Relaxed structures: P-4m2 AlGaAs2(100) [zincblende (110)] on I-42d AgAlTe2(101)

6 cells of AlGaAs2(100) on 3 of AgAlTe2(101), with [012] along [1-3-1]; the film is strained by −2.0% and −3.0% in the plane and +1.7% along its normal. The learned potential PET-MAD placed the film on the substrate, for up to three pairs of terminations. DFT then relaxed up to 6 Å on each side of the interface, with the rest of the substrate held and the rest of the film rigid, and the same atoms of each slab alone.

The interface (24 Ag, 60 Al, 72 As, 36 Ga and 48 Te atoms), relaxed in r2SCAN+rVV10:
240
Lattice="9.5066 6.7986 0 -9.5066 6.7986 0 0 0 60.48" pbc="T T F"
Te -2.223 3.923 7.503
Te 4.115 3.923 7.503
Te 0.946 10.721 7.503
Ag -0.236 2.425 8.321
Ag -3.405 9.223 8.321
Ag 2.933 9.223 8.321
Ag -6.717 5.281 8.974
Ag -0.379 5.281 8.974
Ag 5.958 5.281 8.974
Te -7.758 7.901 9.433
Te -1.42 7.901 9.433
Te 4.918 7.901 9.433
Al -3.079 3.264 9.851
Al 3.259 3.264 9.851
Al 0.09 10.063 9.851
Te -4.579 5.293 10.673
Te 1.759 5.293 10.673
Te -1.41 12.092 10.673
Al 0.016 0.611 11.352
Al -3.153 7.41 11.352
Al 3.185 7.41 11.352
Te -1.575 2.606 11.923
Te -4.743 9.405 11.923
Te 1.594 9.405 11.923
Ag -6.338 4.735 12.755
Ag 0 4.735 12.755
Ag 6.338 4.735 12.755
Te -8.051 6.804 13.456
Te -1.713 6.804 13.456
Te 4.625 6.804 13.456
Ag -6.338 8.873 14.157
Ag 0 8.873 14.157
Ag 6.338 8.873 14.157
Te -4.753 4.203 14.971
Te 1.584 4.203 14.971
Te -1.584 11.002 14.971
Al -3.169 6.212 15.559
Al 3.169 6.212 15.559
Al 0 13.011 15.559
Te -1.456 1.482 16.259
Te -4.625 8.281 16.259
Te 1.713 8.281 16.259
Al 0 3.551 16.96
Al -3.169 10.35 16.96
Al 3.169 10.35 16.96
Te -1.584 5.56 17.547
Te 4.753 5.56 17.547
Te 1.584 12.359 17.547
Ag -6.338 7.689 18.362
Ag 0 7.689 18.362
Ag 6.338 7.689 18.362
Te 1.456 2.959 19.063
Te -1.713 9.758 19.063
Te 4.625 9.758 19.063
Ag -3.169 5.028 19.764
Ag 3.169 5.028 19.764
Ag 0 11.827 19.764
Te -4.753 7.157 20.579
Te 1.584 7.157 20.579
Te 7.922 7.157 20.579
Al 0 2.368 21.166
Al -3.169 9.166 21.166
Al 3.169 9.166 21.166
Te -1.456 4.436 21.867
Te 4.882 4.436 21.867
Te 1.713 11.235 21.867
Al -6.338 6.505 22.568
Al 0 6.505 22.568
Al 6.338 6.505 22.568
Te 1.584 1.716 23.155
Te -1.584 8.514 23.155
Te 4.753 8.514 23.155
Ag -3.287 3.922 23.821
Ag -0.032 10.668 23.957
Ag 3.275 3.812 24.107
Te 7.772 5.991 24.623
Te 1.517 5.972 24.668
Te -4.994 5.822 24.762
Ag -0.202 1.353 25.175
Ag 2.968 8.302 25.349
Ag -3.174 7.86 25.405
Te -1.697 3.421 26.098
Te -4.291 10.325 26.191
Te 1.136 10.096 26.462
Al 0.135 5.117 26.726
Al -6.786 5.494 26.768
Al 6.357 5.78 26.872
Te -7.482 7.935 26.867
Te 4.91 7.957 27.543
Te -1.565 6.923 27.797
Al 3.765 2.694 28.188
Al -2.136 2.032 28.256
Te 8.483 6.425 28.322
Te 2.002 4.752 28.49
Al 0.074 8.797 28.657
Te -5.916 4.34 28.982
Al -2.18 5.648 30.22
Al 4.223 7.598 30.221
As -1.492 3.32 30.254
As 4.983 5.325 30.26
As -7.912 7.731 30.345
As 1.808 8.024 30.28
As -1.024 10.206 30.349
Al -5.547 8.222 30.387
Al 0.968 3.243 30.454
Al 7.347 5.575 30.527
As -4.579 5.937 30.528
Al 1.413 10.381 30.742
As 4.91 9.018 32.237
As -1.355 6.724 32.288
Ga 1.059 6.813 32.33
Ga -2.006 9.053 32.34
Ga -2.188 2.232 32.387
As 1.818 4.512 32.385
Ga 4.265 4.552 32.421
As -4.445 9.064 32.406
Ga -5.173 4.589 32.528
As 8.171 6.767 32.48
Ga -8.429 7 32.525
As 1.95 11.532 32.706
As -1.35 3.369 34.407
Al -2.03 5.682 34.434
As 1.814 7.908 34.408
Al -5.216 7.976 34.442
Al 4.23 7.985 34.402
As -1.34 10.18 34.424
Al 1.065 3.472 34.454
As -4.415 5.695 34.522
As 4.974 5.685 34.462
Al 7.375 5.677 34.481
As -7.623 8.014 34.545
Al 1.063 10.196 34.506
Ga -2.088 2.298 36.491
As 1.841 4.533 36.492
Ga -5.257 4.565 36.491
Ga 4.249 4.564 36.491
Ga -8.426 6.831 36.491
As -1.328 6.799 36.492
Ga 1.081 6.831 36.491
As 8.178 6.799 36.492
As -4.497 9.065 36.492
Ga -2.088 9.097 36.491
As 5.01 9.065 36.492
As 1.841 11.331 36.492
As -1.328 3.424 38.523
Al 1.073 3.44 38.523
As -4.497 5.69 38.523
Al -2.096 5.706 38.523
As 5.01 5.69 38.523
Al 7.41 5.706 38.523
As -7.666 7.956 38.523
Al -5.265 7.972 38.523
As 1.841 7.956 38.523
Al 4.242 7.972 38.523
As -1.328 10.222 38.523
Al 1.073 10.239 38.523
Ga -2.088 2.298 40.553
As 1.841 4.533 40.554
Ga -5.257 4.565 40.553
Ga 4.249 4.564 40.553
Ga -8.426 6.831 40.553
As -1.328 6.799 40.554
Ga 1.081 6.831 40.553
As 8.178 6.799 40.554
As -4.497 9.065 40.554
Ga -2.088 9.097 40.553
As 5.01 9.065 40.554
As 1.841 11.331 40.554
As -1.328 3.424 42.585
Al 1.073 3.44 42.585
As -4.497 5.69 42.585
Al -2.096 5.706 42.585
As 5.01 5.69 42.585
Al 7.41 5.706 42.585
As -7.666 7.956 42.585
Al -5.265 7.972 42.585
As 1.841 7.956 42.585
Al 4.242 7.972 42.585
As -1.328 10.222 42.585
Al 1.073 10.239 42.585
Ga -2.088 2.298 44.616
As 1.841 4.533 44.617
Ga -5.257 4.565 44.616
Ga 4.249 4.564 44.616
Ga -8.426 6.831 44.616
As -1.328 6.799 44.617
Ga 1.081 6.831 44.616
As 8.178 6.799 44.617
As -4.497 9.065 44.617
Ga -2.088 9.097 44.616
As 5.01 9.065 44.617
As 1.841 11.331 44.617
As -1.328 3.424 46.647
Al 1.073 3.44 46.648
As -4.497 5.69 46.647
Al -2.096 5.706 46.648
As 5.01 5.69 46.647
Al 7.41 5.706 46.648
As -7.666 7.956 46.647
Al -5.265 7.972 46.648
As 1.841 7.956 46.647
Al 4.242 7.972 46.648
As -1.328 10.222 46.647
Al 1.073 10.239 46.648
Ga -2.11 2.286 48.646
Ga -5.279 4.552 48.646
Ga 4.228 4.552 48.646
Ga -8.448 6.818 48.646
Ga 1.059 6.818 48.646
Ga -2.11 9.084 48.646
As 1.812 4.514 48.706
As -1.356 6.78 48.706
As 8.15 6.78 48.706
As -4.525 9.046 48.706
As 4.981 9.046 48.706
As 1.813 11.312 48.706
As -1.328 3.421 50.666
As -4.497 5.687 50.666
As 5.01 5.687 50.666
As -7.666 7.953 50.666
As 1.841 7.953 50.666
As -1.328 10.219 50.666
Al 1.078 3.447 50.817
Al -2.091 5.713 50.817
Al 7.416 5.713 50.817
Al -5.26 7.98 50.817
Al 4.247 7.979 50.817
Al 1.078 10.246 50.817
Ga -2.342 1.95 52.269
Ga -5.511 4.216 52.269
Ga 3.995 4.216 52.269
Ga -8.68 6.482 52.269
Ga 0.827 6.482 52.269
Ga -2.342 8.748 52.269
As 1.728 4.391 52.996
As -1.441 6.657 52.996
As 8.066 6.657 52.996
As -4.609 8.923 52.996
As 4.897 8.923 52.996
As 1.728 11.189 52.996

The strained slab of P-4m2 AlGaAs2(100) [zincblende (110)] alone (36 Al, 72 As and 36 Ga atoms), relaxed in r2SCAN+rVV10:
144
Lattice="9.5066 6.7986 0 -9.5066 6.7986 0 0 0 36" pbc="T T F"
As -1.456 3.234 6.562
As -4.625 5.5 6.562
As 4.882 5.5 6.562
As -7.794 7.767 6.563
As 1.713 7.767 6.562
As -1.457 10.032 6.562
Al 0.824 3.079 7.25
Al -2.345 5.345 7.25
Al 7.162 5.345 7.25
Al -5.513 7.611 7.251
Al 3.993 7.611 7.25
Al 0.824 9.877 7.25
Ga -2.083 2.31 8.766
Ga -5.252 4.576 8.766
Ga 4.255 4.576 8.766
Ga -8.421 6.842 8.766
Ga 1.086 6.843 8.766
Ga -2.083 9.109 8.766
As 1.837 4.535 8.88
As -1.332 6.801 8.88
As 8.174 6.801 8.88
As -4.501 9.067 8.88
As 5.006 9.067 8.88
As 1.837 11.333 8.88
As -1.342 3.383 10.867
Al 1.069 3.415 10.914
As -4.511 5.65 10.867
As 4.996 5.65 10.867
Al -2.1 5.681 10.914
Al 7.407 5.681 10.914
As -7.68 7.916 10.867
Al -5.269 7.948 10.914
As 1.827 7.916 10.867
Al 4.238 7.948 10.914
As -1.342 10.182 10.867
Al 1.069 10.214 10.914
Ga -2.092 2.294 12.925
As 1.837 4.528 12.927
Ga -5.261 4.56 12.925
Ga 4.245 4.56 12.925
Ga -8.43 6.826 12.925
As -1.332 6.794 12.927
Ga 1.077 6.826 12.925
As 8.174 6.794 12.927
As -4.501 9.06 12.927
Ga -2.092 9.092 12.925
As 5.005 9.06 12.927
As 1.837 11.326 12.927
As -1.332 3.419 14.957
Al 1.069 3.435 14.957
As -4.501 5.685 14.957
Al -2.1 5.702 14.957
As 5.006 5.685 14.957
Al 7.407 5.702 14.957
As -7.67 7.951 14.957
Al -5.269 7.968 14.957
As 1.837 7.951 14.957
Al 4.238 7.968 14.957
As -1.332 10.217 14.957
Al 1.069 10.234 14.957
Ga -2.092 2.294 16.988
As 1.837 4.528 16.989
Ga -5.261 4.56 16.988
Ga 4.245 4.56 16.988
Ga -8.43 6.826 16.988
As -1.332 6.794 16.989
Ga 1.077 6.826 16.988
As 8.174 6.794 16.989
As -4.501 9.06 16.989
Ga -2.092 9.092 16.988
As 5.005 9.06 16.989
As 1.837 11.326 16.989
As -1.332 3.419 19.02
Al 1.069 3.435 19.02
As -4.501 5.685 19.02
Al -2.1 5.702 19.02
As 5.006 5.685 19.02
Al 7.407 5.702 19.02
As -7.67 7.951 19.02
Al -5.269 7.968 19.02
As 1.837 7.951 19.02
Al 4.238 7.968 19.02
As -1.332 10.217 19.02
Al 1.069 10.234 19.02
Ga -2.092 2.294 21.05
As 1.837 4.528 21.051
Ga -5.261 4.56 21.05
Ga 4.245 4.56 21.05
Ga -8.43 6.826 21.05
As -1.332 6.794 21.051
Ga 1.077 6.826 21.05
As 8.174 6.794 21.051
As -4.501 9.06 21.051
Ga -2.092 9.092 21.05
As 5.005 9.06 21.051
As 1.837 11.326 21.051
As -1.332 3.419 23.082
Al 1.069 3.435 23.082
As -4.501 5.685 23.082
Al -2.1 5.702 23.082
As 5.006 5.685 23.082
Al 7.407 5.702 23.082
As -7.67 7.951 23.082
Al -5.269 7.968 23.082
As 1.837 7.951 23.082
Al 4.238 7.968 23.082
As -1.332 10.217 23.082
Al 1.069 10.234 23.082
Ga -2.114 2.281 25.08
Ga -5.283 4.547 25.08
As 1.808 4.509 25.14
Ga 4.224 4.547 25.08
Ga -8.452 6.813 25.08
As -1.36 6.775 25.14
Ga 1.055 6.813 25.08
As 8.146 6.775 25.14
As -4.529 9.041 25.14
As 4.977 9.041 25.14
Ga -2.114 9.079 25.08
As 1.809 11.308 25.14
As -1.332 3.416 27.101
As -4.501 5.682 27.101
As 5.006 5.682 27.101
As -7.67 7.948 27.101
As 1.837 7.948 27.101
As -1.332 10.214 27.101
Al 1.074 3.442 27.251
Al -2.095 5.709 27.251
Al 7.412 5.709 27.251
Al -5.264 7.975 27.251
Al 4.243 7.975 27.251
Al 1.074 10.241 27.251
Ga -2.346 1.945 28.704
Ga -5.515 4.211 28.704
Ga 3.991 4.211 28.704
Ga -8.684 6.477 28.704
Ga 0.823 6.477 28.704
Ga -2.346 8.743 28.704
As 1.724 4.386 29.43
As -1.445 6.652 29.43
As 8.062 6.652 29.43
As -4.613 8.919 29.43
As 4.893 8.918 29.43
As 1.724 11.185 29.43

The interface (24 Ag, 60 Al, 72 As, 36 Ga and 48 Te atoms), relaxed in r2SCAN+rVV10:
240
Lattice="9.5066 6.7986 0 -9.5066 6.7986 0 0 0 60.48" pbc="T T F"
Te -7.851 7.977 7.459
Te -1.513 7.977 7.459
Te 4.825 7.977 7.459
Te -4.704 5.383 8.417
Te 1.634 5.383 8.417
Te -1.535 12.182 8.417
Al -3.585 3.091 8.711
Al 2.753 3.091 8.711
Al -0.416 9.89 8.711
Al 0.004 0.51 9.336
Al -3.165 7.308 9.336
Al 3.173 7.308 9.336
Te -1.454 2.64 10.065
Te -4.623 9.439 10.065
Te 1.715 9.439 10.065
Ag -6.191 4.862 10.714
Ag 0.147 4.862 10.714
Ag 6.484 4.862 10.714
Te -8.073 6.777 11.485
Te -1.735 6.777 11.485
Te 4.602 6.777 11.485
Ag -6.358 8.859 12.164
Ag -0.02 8.859 12.164
Ag 6.318 8.859 12.164
Te -4.753 4.203 13.007
Te 1.584 4.203 13.007
Te -1.584 11.002 13.007
Al -3.169 6.212 13.594
Al 3.169 6.212 13.594
Al 0 13.011 13.594
Te -1.456 1.482 14.295
Te -4.625 8.281 14.295
Te 1.713 8.281 14.295
Al 0 3.551 14.996
Al -3.169 10.35 14.996
Al 3.169 10.35 14.996
Te -1.584 5.56 15.583
Te 4.753 5.56 15.583
Te 1.584 12.359 15.583
Ag -6.338 7.689 16.398
Ag 0 7.689 16.398
Ag 6.338 7.689 16.398
Te 1.456 2.959 17.099
Te -1.713 9.758 17.099
Te 4.625 9.758 17.099
Ag -3.169 5.028 17.8
Ag 3.169 5.028 17.8
Ag 0 11.827 17.8
Te -4.753 7.157 18.614
Te 1.584 7.157 18.614
Te 7.922 7.157 18.614
Al 0 2.368 19.201
Al -3.169 9.166 19.201
Al 3.169 9.166 19.201
Te -1.456 4.436 19.902
Te 4.882 4.436 19.902
Te 1.713 11.235 19.902
Al -6.338 6.505 20.603
Al 0 6.505 20.603
Al 6.338 6.505 20.603
Te 1.584 1.716 21.19
Te -1.584 8.514 21.19
Te 4.753 8.514 21.19
Ag -3.169 3.845 22.005
Ag 3.169 3.845 22.005
Ag 0 10.643 22.005
Te -4.882 5.913 22.706
Te 1.456 5.913 22.706
Te 7.794 5.913 22.706
Ag 0 1.184 23.407
Ag -3.169 7.982 23.407
Ag 3.169 7.982 23.407
Te -1.657 3.241 24.19
Te 1.699 10.149 24.17
Te -4.75 10.15 24.22
Al -0.246 5.387 24.671
Al 6.374 5.324 24.81
Al -6.209 5.313 24.926
Te 4.831 7.334 25.554
Te -7.632 7.435 25.641
Te -1.652 7.442 25.626
Al 0.091 9.396 26.12
Al 3.046 2.992 26.16
Al -3.062 2.506 26.293
Te -1.206 11.593 26.503
Te 1.384 4.948 26.587
Te -4.549 4.651 27.003
Te -1.449 1.2 27.876
Ag -3.322 7.304 27.905
Ag 4.208 6.142 27.952
Ag -8.451 6.372 28.058
Te 1.392 8.459 28.148
Ag -0.414 3.779 28.249
Ag -2.733 10.336 28.269
Te 4.124 3.382 28.528
Ag 3.846 9.657 28.759
As -4.777 7.247 30.141
As 1.524 11.978 30.233
As 1.264 5.5 30.32
As 4.635 7.668 30.281
Al 7.04 7.873 30.375
As -1.664 9.682 30.443
Al 0.722 9.688 30.381
As -1.89 3.408 30.49
Al 3.645 5.357 30.478
Al -5.604 5.05 30.619
Al 0.459 3.362 30.943
Al -2.558 7.549 30.946
As 4.677 4.129 32.346
Ga -8.725 6.273 32.326
As 7.868 6.446 32.265
Ga -5.503 8.583 32.267
As 1.571 1.78 32.383
Ga -2.409 10.934 32.375
Ga 0.801 6.353 32.526
Ga 3.924 8.498 32.502
As 1.528 8.654 32.463
As -4.835 3.996 32.626
Ga -2.436 4.135 32.696
As -1.6 6.367 32.744
Al 7.144 7.412 34.44
As -4.848 7.535 34.437
Al 0.822 2.896 34.481
Al 3.947 5.142 34.478
Al -5.625 5.24 34.543
As 1.55 5.201 34.53
As 4.731 7.423 34.519
Al 0.758 9.754 34.496
As -1.658 9.858 34.473
As 1.483 12.059 34.465
As -1.592 2.895 34.571
Al -2.45 7.587 34.61
As 1.53 1.834 36.539
As -4.808 4.101 36.539
Ga -2.399 4.069 36.538
As 4.699 4.101 36.539
Ga -8.737 6.335 36.538
Ga 0.77 6.335 36.538
As -1.639 6.367 36.539
As 7.868 6.367 36.539
Ga -5.568 8.601 36.538
As 1.53 8.633 36.539
Ga 3.939 8.601 36.538
Ga -2.399 10.867 36.538
As -1.639 2.943 38.569
Al 0.762 2.927 38.57
Al -5.576 5.193 38.57
As 1.53 5.21 38.569
Al 3.931 5.193 38.57
As -4.808 7.476 38.569
Al -2.407 7.459 38.57
As 4.699 7.476 38.569
Al 7.1 7.459 38.57
As -1.639 9.742 38.569
Al 0.762 9.726 38.57
As 1.53 12.008 38.569
As 1.53 1.834 40.601
As -4.808 4.101 40.601
Ga -2.399 4.069 40.6
As 4.699 4.101 40.601
Ga -8.737 6.335 40.6
Ga 0.77 6.335 40.6
As -1.639 6.367 40.601
As 7.868 6.367 40.601
Ga -5.568 8.601 40.6
As 1.53 8.633 40.601
Ga 3.939 8.601 40.6
Ga -2.399 10.867 40.6
As -1.639 2.943 42.632
Al 0.762 2.927 42.632
Al -5.576 5.193 42.632
As 1.53 5.21 42.632
Al 3.931 5.193 42.632
As -4.808 7.476 42.632
Al -2.407 7.459 42.632
As 4.699 7.476 42.632
Al 7.1 7.459 42.632
As -1.639 9.742 42.632
Al 0.762 9.726 42.632
As 1.53 12.008 42.632
As 1.53 1.834 44.664
As -4.808 4.101 44.664
Ga -2.399 4.069 44.663
As 4.699 4.101 44.664
Ga -8.737 6.335 44.663
Ga 0.77 6.335 44.663
As -1.639 6.367 44.664
As 7.868 6.367 44.664
Ga -5.568 8.601 44.663
As 1.53 8.633 44.664
Ga 3.939 8.601 44.663
Ga -2.399 10.867 44.663
As -1.639 2.943 46.694
Al 0.762 2.927 46.694
Al -5.576 5.193 46.694
As 1.53 5.21 46.694
Al 3.931 5.193 46.694
As -4.808 7.476 46.694
Al -2.407 7.459 46.694
As 4.699 7.476 46.694
Al 7.1 7.459 46.694
As -1.639 9.742 46.694
Al 0.762 9.726 46.694
As 1.53 12.008 46.694
Ga -2.421 4.081 48.693
Ga -8.758 6.348 48.693
Ga 0.748 6.348 48.693
Ga -5.589 8.614 48.693
Ga 3.917 8.614 48.693
Ga -2.421 10.88 48.693
As 1.502 1.853 48.753
As -4.836 4.12 48.753
As 4.671 4.12 48.753
As -1.667 6.386 48.753
As 7.84 6.386 48.753
As 1.502 8.652 48.753
As -1.639 2.947 50.713
As 1.53 5.213 50.713
As -4.808 7.479 50.713
As 4.699 7.479 50.713
As -1.639 9.745 50.713
As 1.53 12.011 50.713
Al 0.767 2.92 50.864
Al -5.57 5.186 50.864
Al 3.936 5.186 50.864
Al -2.401 7.452 50.864
Al 7.105 7.452 50.864
Al 0.767 9.718 50.864
Ga -2.653 4.417 52.316
Ga -8.991 6.684 52.316
Ga 0.516 6.684 52.316
Ga -5.822 8.95 52.316
Ga 3.685 8.95 52.316
Ga -2.653 11.216 52.316
As 1.418 1.976 53.042
As -4.92 4.242 53.042
As 4.587 4.242 53.042
As -1.751 6.508 53.042
As 7.756 6.508 53.042
As 1.418 8.775 53.042

The interface (24 Ag, 60 Al, 72 As, 36 Ga and 48 Te atoms), relaxed in r2SCAN+rVV10:
240
Lattice="9.5066 6.7986 0 -9.5066 6.7986 0 0 0 60.48" pbc="T T F"
Te -2.223 3.923 7.46
Te 4.115 3.923 7.46
Te 0.946 10.721 7.46
Ag -0.236 2.425 8.278
Ag -3.405 9.223 8.278
Ag 2.933 9.223 8.278
Ag -6.717 5.281 8.93
Ag -0.379 5.281 8.93
Ag 5.958 5.281 8.93
Te -7.758 7.901 9.39
Te -1.42 7.901 9.39
Te 4.918 7.901 9.39
Al -3.079 3.264 9.807
Al 3.259 3.264 9.807
Al 0.09 10.063 9.807
Te -4.579 5.293 10.63
Te 1.759 5.293 10.63
Te -1.41 12.092 10.63
Al 0.016 0.611 11.309
Al -3.153 7.41 11.309
Al 3.185 7.41 11.309
Te -1.575 2.606 11.88
Te -4.743 9.405 11.88
Te 1.594 9.405 11.88
Ag -6.338 4.735 12.712
Ag 0 4.735 12.712
Ag 6.338 4.735 12.712
Te -8.051 6.804 13.413
Te -1.713 6.804 13.413
Te 4.625 6.804 13.413
Ag -6.338 8.873 14.114
Ag 0 8.873 14.114
Ag 6.338 8.873 14.114
Te -4.753 4.203 14.928
Te 1.584 4.203 14.928
Te -1.584 11.002 14.928
Al -3.169 6.212 15.515
Al 3.169 6.212 15.515
Al 0 13.011 15.515
Te -1.456 1.482 16.216
Te -4.625 8.281 16.216
Te 1.713 8.281 16.216
Al 0 3.551 16.917
Al -3.169 10.35 16.917
Al 3.169 10.35 16.917
Te -1.584 5.56 17.504
Te 4.753 5.56 17.504
Te 1.584 12.359 17.504
Ag -6.338 7.689 18.319
Ag 0 7.689 18.319
Ag 6.338 7.689 18.319
Te 1.456 2.959 19.02
Te -1.713 9.758 19.02
Te 4.625 9.758 19.02
Ag -3.169 5.028 19.721
Ag 3.169 5.028 19.721
Ag 0 11.827 19.721
Te -4.753 7.157 20.535
Te 1.584 7.157 20.535
Te 7.922 7.157 20.535
Al 0 2.368 21.122
Al -3.169 9.166 21.122
Al 3.169 9.166 21.122
Te -1.456 4.436 21.823
Te 4.882 4.436 21.823
Te 1.713 11.235 21.823
Al -6.338 6.505 22.524
Al 0 6.505 22.524
Al 6.338 6.505 22.524
Te 1.584 1.716 23.111
Te -1.584 8.514 23.111
Te 4.753 8.514 23.111
Ag 3.142 3.843 23.842
Ag -3.135 3.836 23.97
Ag 0.072 10.61 24.025
Te -4.862 5.971 24.548
Te 1.463 5.848 24.613
Te 7.826 5.94 24.645
Ag -3.325 8.111 25.235
Ag -0.007 1.274 25.392
Ag 3.302 7.81 25.458
Te 4.708 3.441 26.101
Te 1.954 10.21 26.104
Te -1.811 3.207 26.334
Al -0.221 5.361 26.587
Al -6.282 5.607 26.73
Al 6.418 5.289 26.763
Te -1.194 7.671 26.943
Te -7.749 7.647 27.578
Te 4.803 7.154 27.837
Al 0.482 9.368 28.09
Al -3.755 2.94 28.242
Al 3.354 2.853 28.226
Te -4.184 5.673 28.251
Te -1.224 11.422 28.491
Te 1.033 4.212 28.705
As 8.025 7.714 30.162
As -4.774 10.125 30.236
As -1.683 7.605 30.338
Ga 0.688 8.185 30.287
As 1.77 11.968 30.295
Ga 4.165 5.699 30.405
Ga -2.307 9.913 30.441
As 1.756 5.935 30.508
Ga -8.619 7.384 30.521
Ga -5.377 5.396 30.628
As 5.048 9.943 30.591
Ga -2.104 2.992 31.09
As 1.694 2.126 32.323
Al 7.422 6.701 32.345
As 1.72 8.872 32.445
Al -5.417 9.001 32.382
As -1.437 11.162 32.408
Al 1.011 11.184 32.445
Al 1.067 4.483 32.451
As 5.011 6.614 32.486
As -4.594 6.724 32.493
Al -2.19 6.856 32.519
Al 4.124 8.831 32.537
As -1.323 4.576 32.633
Ga 0.989 1.063 34.462
Ga -2.178 3.278 34.537
As 1.802 5.529 34.514
Ga 4.199 5.511 34.518
Ga -5.392 5.59 34.497
Ga 0.999 7.814 34.502
As 8.083 7.783 34.459
As -4.587 10.023 34.457
Ga -2.171 10.131 34.484
As 4.909 10.085 34.485
As 1.708 12.343 34.486
As -1.399 7.847 34.566
As 1.759 2.149 36.527
As -1.41 4.415 36.527
Al 0.991 4.432 36.527
As -4.579 6.681 36.527
Al -2.178 6.698 36.527
As 4.928 6.681 36.527
Al 7.329 6.698 36.527
As 1.759 8.947 36.527
Al -5.347 8.964 36.527
Al 4.16 8.964 36.527
As -1.41 11.214 36.527
Al 0.991 11.23 36.527
Ga 0.999 1.024 38.558
Ga -2.17 3.29 38.558
As 1.759 5.524 38.559
Ga -5.339 5.556 38.558
Ga 4.168 5.556 38.558
As -1.41 7.79 38.559
Ga 0.999 7.822 38.558
As 8.097 7.79 38.559
As -4.579 10.057 38.559
Ga -2.17 10.088 38.558
As 4.928 10.056 38.559
As 1.759 12.323 38.559
As 1.759 2.149 40.59
As -1.41 4.415 40.59
Al 0.991 4.432 40.59
As -4.579 6.681 40.59
Al -2.178 6.698 40.59
As 4.928 6.681 40.59
Al 7.329 6.698 40.59
As 1.759 8.947 40.59
Al -5.347 8.964 40.59
Al 4.16 8.964 40.59
As -1.41 11.214 40.59
Al 0.991 11.23 40.59
Ga 0.999 1.024 42.62
Ga -2.17 3.29 42.62
As 1.759 5.524 42.621
Ga -5.339 5.556 42.62
Ga 4.168 5.556 42.62
As -1.41 7.79 42.621
Ga 0.999 7.822 42.62
As 8.097 7.79 42.621
As -4.579 10.057 42.621
Ga -2.17 10.088 42.62
As 4.928 10.056 42.621
As 1.759 12.323 42.621
As 1.759 2.149 44.652
As -1.41 4.415 44.652
Al 0.991 4.432 44.652
As -4.579 6.681 44.652
Al -2.178 6.698 44.652
As 4.928 6.681 44.652
Al 7.329 6.698 44.652
As 1.759 8.947 44.652
Al -5.347 8.964 44.652
Al 4.16 8.964 44.652
As -1.41 11.214 44.652
Al 0.991 11.23 44.652
Ga 0.999 1.024 46.683
Ga -2.17 3.29 46.683
As 1.759 5.524 46.684
Ga -5.339 5.556 46.683
Ga 4.168 5.556 46.683
As -1.41 7.79 46.684
Ga 0.999 7.822 46.683
As 8.097 7.79 46.684
As -4.579 10.057 46.684
Ga -2.17 10.088 46.683
As 4.928 10.056 46.684
As 1.759 12.323 46.684
As 1.752 2.117 48.733
As -1.417 4.383 48.733
Al 0.99 4.41 48.694
As -4.586 6.649 48.733
As 4.92 6.649 48.733
Al -2.179 6.677 48.694
Al 7.327 6.676 48.694
Al -5.348 8.943 48.694
As 1.751 8.915 48.733
Al 4.159 8.943 48.694
As -1.417 11.182 48.733
Al 0.99 11.209 48.694
As 1.757 5.526 50.72
As -1.412 7.793 50.72
As 8.095 7.793 50.72
As -4.581 10.059 50.72
As 4.926 10.059 50.72
As 1.757 12.325 50.72
Ga 1.005 1.034 50.836
Ga -2.164 3.3 50.836
Ga -5.333 5.566 50.836
Ga 4.173 5.566 50.836
Ga 1.005 7.832 50.836
Ga -2.164 10.098 50.836
Al 0.747 4.069 52.35
Al -2.422 6.336 52.35
Al 7.085 6.335 52.35
Al -5.591 8.602 52.35
Al 3.916 8.602 52.35
Al 0.747 10.868 52.35
As 1.635 1.958 53.035
As -1.534 4.225 53.035
As -4.703 6.491 53.035
As 4.804 6.491 53.035
As 1.635 8.757 53.035
As -1.534 11.023 53.035
